Relaxed surfaces of BTi3N2PtAu2 (P-3m1)

Miller indices refer to the conventional cell with roughly a = 3.0 Å, c = 28.7 Å. A slab's termination, or an adsorbate's site, needn't be the most stable one. Unless it was free, the lattice is the bulk crystal's, which may come from another functional.

A (0001) slab (4 Au, 2 B, 4 N, 2 Pt and 6 Ti atoms), relaxed in r2SCAN:
18
Lattice="2.9623 0 0 -1.4811 2.5654 0 0 0 41.2556" pbc="T T F"
Au 1.481 0.855 7.32
Au 0 0 9.672
Pt 0 1.71 12.038
Ti 1.481 0.855 14.088
N 0 0 15.257
Ti 0 1.71 16.478
N 1.481 0.855 17.714
Ti 0 0 18.994
B 0 1.71 20.583
B 1.481 0.855 20.673
Ti 0 0 22.261
N 0 1.71 23.541
Ti 1.481 0.855 24.777
N 0 0 25.999
Ti 0 1.71 27.168
Pt 1.481 0.855 29.218
Au 0 0 31.583
Au 0 1.71 33.935
